Relaxed surfaces of Yb2NiCdSn2 (Pmc21)

Miller indices refer to the conventional cell with roughly a = 4.7 Å, b = 8.0 Å, c = 7.3 Å. A slab's termination, or an adsorbate's site, needn't be the most stable one. Unless it was free, the lattice is the bulk crystal's, which may come from another functional.

A (011) slab with H added as an adsorbate (8 Cd, 1 H, 8 Ni, 16 Sn and 16 Yb atoms), relaxed in r2SCAN with the first 24 atoms held:
49
Lattice="9.2821 0 0 0 10.8768 0 0 0 23.9984" pbc="T T F"
Cd 2.321 9.426 6.379
Cd 6.962 9.426 6.379
Sn 0 4.077 6.467
Sn 4.641 4.077 6.467
Yb 0 0.605 6.699
Yb 4.641 0.605 6.699
Yb 2.321 6.143 6.662
Yb 6.962 6.143 6.662
Cd 2.321 2.855 7.333
Cd 6.962 2.855 7.333
Sn 0 8.184 7.615
Sn 4.641 8.184 7.615
Ni 0 5.75 8.621
Ni 4.641 5.75 8.621
Sn 2.321 0.461 8.882
Sn 6.962 0.461 8.882
Ni 0 10.285 9.451
Ni 4.641 10.285 9.451
Sn 2.321 5.093 9.623
Sn 6.962 5.093 9.623
Yb 0 2.658 9.675
Yb 4.641 2.658 9.675
Yb 2.321 8.258 9.709
Yb 6.962 8.258 9.709
Yb 4.641 5.849 11.767
Sn 0 9.133 11.817
Sn 4.641 9.115 11.798
Yb 0 5.703 11.874
Yb 2.33 0.315 11.988
Yb 6.952 0.315 11.988
Cd 2.448 3.577 12.081
Cd 6.834 3.577 12.081
Sn 0 2.291 12.831
Cd 2.307 7.856 12.861
Cd 6.975 7.856 12.861
Sn 4.641 2.144 13.254
Ni 4.641 10.58 14.001
Ni 0 10.789 13.978
Ni 4.641 4.496 14.193
Sn 2.311 5.488 14.487
Sn 6.971 5.488 14.487
Ni 0 4.306 14.589
Yb 0 7.766 15.026
Yb 4.641 7.778 15.007
Sn 2.291 10.025 14.996
Sn 6.991 10.025 14.996
Yb 2.04 2.341 15.148
Yb 7.242 2.341 15.148
H 0 3.265 15.806

A (011) slab with H added as an adsorbate (8 Cd, 1 H, 8 Ni, 16 Sn and 16 Yb atoms), relaxed in r2SCAN with the first 24 atoms held:
49
Lattice="9.2821 0 0 0 10.8768 0 0 0 23.9984" pbc="T T F"
Yb 2.321 2.37 6.379
Yb 6.962 2.37 6.379
Sn 2.321 10.053 6.445
Sn 6.962 10.053 6.445
Yb 0 7.82 6.456
Yb 4.641 7.82 6.456
Sn 2.321 5.51 6.975
Sn 6.962 5.51 6.975
Ni 0 4.472 7.14
Ni 4.641 4.472 7.14
Ni 0 10.73 7.48
Ni 4.641 10.73 7.48
Sn 0 2.28 8.426
Sn 4.641 2.28 8.426
Cd 2.321 7.918 8.598
Cd 6.962 7.918 8.598
Yb 2.321 0.28 9.456
Yb 6.962 0.28 9.456
Cd 2.321 3.488 9.525
Cd 6.962 3.488 9.525
Yb 0 5.698 9.62
Yb 4.641 5.698 9.62
Sn 0 9.115 9.709
Sn 4.641 9.115 9.709
Yb 4.656 2.654 11.815
Yb 9.267 2.654 11.815
Yb 6.962 8.233 11.794
Yb 2.321 8.257 11.844
Sn 2.321 5.103 11.864
Sn 6.962 5.08 11.897
Ni 4.658 10.255 12.063
Ni 9.265 10.255 12.063
Sn 2.321 0.502 12.477
Sn 6.962 0.442 12.613
Ni 4.644 5.818 12.825
Ni 9.279 5.818 12.825
Sn 4.694 8.203 13.926
Sn 9.23 8.203 13.926
Cd 2.321 2.881 14.079
Cd 6.962 2.783 14.216
Yb 0.12 0.592 14.791
Yb 4.521 0.592 14.791
Yb 2.321 6.101 14.815
Yb 6.962 6.139 14.85
Sn 4.649 4.076 14.983
Sn 9.275 4.076 14.983
Cd 2.321 9.248 15.04
Cd 6.962 9.506 15.203
H 2.321 0.036 15.854

A (011) slab with H added as an adsorbate (8 Cd, 1 H, 8 Ni, 16 Sn and 16 Yb atoms), relaxed in r2SCAN with the first 24 atoms held:
49
Lattice="9.2821 0 0 0 10.8768 0 0 0 23.9984" pbc="T T F"
Cd 2.321 9.426 6.379
Cd 6.962 9.426 6.379
Sn 0 4.077 6.467
Sn 4.641 4.077 6.467
Yb 0 0.605 6.699
Yb 4.641 0.605 6.699
Yb 2.321 6.143 6.662
Yb 6.962 6.143 6.662
Cd 2.321 2.855 7.333
Cd 6.962 2.855 7.333
Sn 0 8.184 7.615
Sn 4.641 8.184 7.615
Ni 0 5.75 8.621
Ni 4.641 5.75 8.621
Sn 2.321 0.461 8.882
Sn 6.962 0.461 8.882
Ni 0 10.285 9.451
Ni 4.641 10.285 9.451
Sn 2.321 5.093 9.623
Sn 6.962 5.093 9.623
Yb 0 2.658 9.675
Yb 4.641 2.658 9.675
Yb 2.321 8.258 9.709
Yb 6.962 8.258 9.709
Yb 0 5.819 11.748
Yb 4.641 5.819 11.747
Sn 4.641 9.072 11.815
Sn 0 9.219 11.901
Yb 2.387 0.306 11.974
Yb 6.895 0.306 11.974
Cd 2.393 3.631 12.121
Cd 6.89 3.631 12.121
Sn 0 2.23 12.748
Cd 2.304 7.785 12.842
Cd 6.978 7.785 12.842
Sn 4.641 2.188 13.199
Ni 4.641 10.62 13.983
Ni 0 4.399 14.124
Ni 0 0.056 14.218
Ni 4.641 4.505 14.192
Sn 2.295 5.448 14.576
Sn 6.987 5.448 14.576
Yb 0 7.749 15.011
Yb 4.641 7.692 15.01
Sn 2.358 9.92 14.979
Sn 6.924 9.92 14.979
Yb 2.02 2.201 15.064
Yb 7.262 2.201 15.064
H 0 0.98 15.488

A (011) slab with NH2 added as an adsorbate (8 Cd, 2 H, 1 N, 8 Ni, 16 Sn and 16 Yb atoms), relaxed in r2SCAN with the first 24 atoms held:
51
Lattice="9.2821 0 0 0 10.8768 0 0 0 23.9984" pbc="T T F"
Cd 2.321 9.426 6.379
Cd 6.962 9.426 6.379
Sn 0 4.077 6.467
Sn 4.641 4.077 6.467
Yb 0 0.605 6.699
Yb 4.641 0.605 6.699
Yb 2.321 6.143 6.662
Yb 6.962 6.143 6.662
Cd 2.321 2.855 7.333
Cd 6.962 2.855 7.333
Sn 0 8.184 7.615
Sn 4.641 8.184 7.615
Ni 0 5.75 8.621
Ni 4.641 5.75 8.621
Sn 2.321 0.461 8.882
Sn 6.962 0.461 8.882
Ni 0 10.285 9.451
Ni 4.641 10.285 9.451
Sn 2.321 5.093 9.623
Sn 6.962 5.093 9.623
Yb 0 2.658 9.675
Yb 4.641 2.658 9.675
Yb 2.321 8.258 9.709
Yb 6.962 8.258 9.709
Yb 0 5.832 11.734
Yb 4.641 5.864 11.736
Sn 4.641 9.104 11.792
Sn 0 9.179 11.811
Yb 2.38 0.341 11.99
Yb 6.902 0.341 11.99
Cd 2.421 3.637 12.188
Cd 6.862 3.637 12.188
Sn 0 2.227 12.79
Cd 2.302 7.864 12.86
Cd 6.98 7.864 12.86
Sn 4.641 2.172 13.39
Ni 4.641 10.57 13.988
Ni 0 10.755 13.984
Ni 0 4.481 14.063
Ni 4.641 4.551 14.168
Sn 2.314 5.527 14.565
Sn 6.968 5.527 14.565
Yb 0 7.784 15.022
Yb 4.641 7.777 15.023
Sn 2.297 10.029 14.99
Sn 6.985 10.029 14.99
Yb 1.824 2.348 15.292
Yb 7.458 2.348 15.292
N 0 2.425 16.771
H 0 1.638 17.419
H 0 3.261 17.355

A (011) slab (8 Cd, 8 Ni, 16 Sn and 16 Yb atoms), relaxed in r2SCAN with the first 24 atoms held:
48
Lattice="9.2821 0 0 0 10.8768 0 0 0 23.9984" pbc="T T F"
Cd 2.321 9.426 6.379
Cd 6.962 9.426 6.379
Sn 0 4.077 6.467
Sn 4.641 4.077 6.467
Yb 0 0.605 6.699
Yb 4.641 0.605 6.699
Yb 2.321 6.143 6.662
Yb 6.962 6.143 6.662
Cd 2.321 2.855 7.333
Cd 6.962 2.855 7.333
Sn 0 8.184 7.615
Sn 4.641 8.184 7.615
Ni 0 5.75 8.621
Ni 4.641 5.75 8.621
Sn 2.321 0.461 8.882
Sn 6.962 0.461 8.882
Ni 0 10.285 9.451
Ni 4.641 10.285 9.451
Sn 2.321 5.093 9.623
Sn 6.962 5.093 9.623
Yb 0 2.658 9.675
Yb 4.641 2.658 9.675
Yb 2.321 8.258 9.709
Yb 6.962 8.258 9.709
Yb 0 5.836 11.775
Yb 4.641 5.833 11.779
Sn 0 9.135 11.815
Sn 4.641 9.133 11.816
Yb 2.323 0.315 11.972
Yb 6.959 0.315 11.972
Cd 2.318 3.651 12.115
Cd 6.964 3.651 12.115
Cd 2.32 7.865 12.875
Cd 6.962 7.865 12.875
Sn 0 2.203 12.988
Sn 4.641 2.208 12.993
Ni 0 10.701 14.006
Ni 4.641 10.7 14.006
Ni 0 4.439 14.194
Ni 4.641 4.446 14.199
Sn 2.319 5.515 14.559
Sn 6.963 5.515 14.559
Yb 0 7.795 15.029
Yb 4.641 7.798 15.027
Sn 2.32 10.04 15.005
Sn 6.962 10.04 15.005
Yb 2.319 2.352 15.072
Yb 6.963 2.352 15.072
